Relaxed structures: In0.4375Ga0.5625Sb/In0.25Al0.75Sb on In0.25Al0.75Sb(001)

Each layer is strained to the substrate's lattice, and an alloy is one quasirandom cell.

A superlattice of the two layers (Al17Ga14In17Sb48), relaxed in r2SCAN:
96
Lattice="8.8459 0 0 0 8.8459 0 0 0 37.7228" pbc="T T T"
Ga 4.472 4.437 0.861
In 8.801 4.435 0.854
Ga 4.474 8.83 0.873
In 8.804 8.834 0.855
Sb 2.312 4.498 2.372
Sb 2.3 8.764 2.396
Sb 6.553 0.005 2.53
Sb 6.535 4.42 2.505
In 2.254 2.222 4.003
Ga 6.577 2.229 4.014
Ga 2.265 6.615 3.956
Ga 6.591 6.62 3.997
Sb 0.011 6.556 5.412
Sb 8.741 2.298 5.53
Sb 4.42 6.633 5.538
Sb 4.517 2.209 5.659
Ga 4.448 4.457 7.081
Ga 8.81 4.464 7.059
Ga 4.456 8.808 7.083
In 8.813 8.813 7.084
Sb 2.215 4.427 8.517
Sb 2.316 0.002 8.606
Sb 6.618 4.522 8.623
Sb 6.529 8.745 8.712
In 2.281 2.239 10.266
In 6.58 2.233 10.27
In 2.265 6.612 10.264
Ga 6.57 6.61 10.26
Sb 8.74 6.633 11.75
Sb 0.01 2.21 11.871
Sb 4.521 6.618 11.951
Sb 4.429 2.221 12.07
Ga 4.458 4.458 13.51
In 8.815 4.464 13.5
Ga 4.461 8.806 13.513
In 8.816 8.801 13.501
Sb 2.313 4.532 15.043
Sb 6.535 4.426 15.135
Sb 2.304 8.73 15.061
Sb 6.549 8.841 15.156
In 2.261 2.219 16.625
Ga 6.574 2.224 16.632
Ga 6.589 6.62 16.639
Ga 2.273 6.618 16.662
Sb 8.742 2.293 18.139
Sb 8.835 6.554 18.078
Sb 4.45 6.632 18.232
Sb 4.521 2.21 18.295
Al 8.792 4.438 19.713
In 8.793 8.83 19.717
Al 4.471 4.435 19.77
Al 4.48 8.831 19.77
Sb 2.285 0.003 21.243
Sb 2.195 4.422 21.163
Sb 6.646 4.434 21.351
Sb 6.565 8.84 21.43
In 2.216 2.233 22.907
Al 6.628 2.23 22.916
In 2.217 6.615 22.903
Al 6.629 6.62 22.907
Sb 4.505 2.222 24.535
Sb 8.764 2.213 24.525
Sb 4.516 6.625 24.513
Sb 8.754 6.635 24.503
Al 4.459 4.436 26.025
Al 8.806 4.436 26.024
Al 4.461 8.834 26.028
Al 8.808 8.834 26.027
Sb 2.216 4.506 27.471
Sb 2.21 8.764 27.491
Sb 6.636 0 27.602
Sb 6.625 4.425 27.582
In 2.224 2.223 29.103
Al 6.623 2.224 29.1
Al 2.223 6.622 29.097
Al 6.625 6.623 29.103
Sb 4.435 6.634 30.644
Sb 8.837 6.552 30.598
Sb 4.519 2.211 30.719
Sb 8.75 2.296 30.675
Al 4.461 4.439 32.196
Al 8.797 4.442 32.238
Al 4.469 8.83 32.195
In 8.796 8.828 32.244
Sb 2.227 4.423 33.646
Sb 2.319 0.002 33.724
Sb 6.602 4.434 33.818
Sb 6.518 8.84 33.897
In 2.27 2.234 35.39
Al 6.573 2.23 35.386
In 2.272 6.615 35.385
Al 6.576 6.62 35.375
Sb 8.759 2.212 36.889
Sb 8.751 6.634 36.867
Sb 4.509 2.221 37.096
Sb 4.525 6.625 37.073
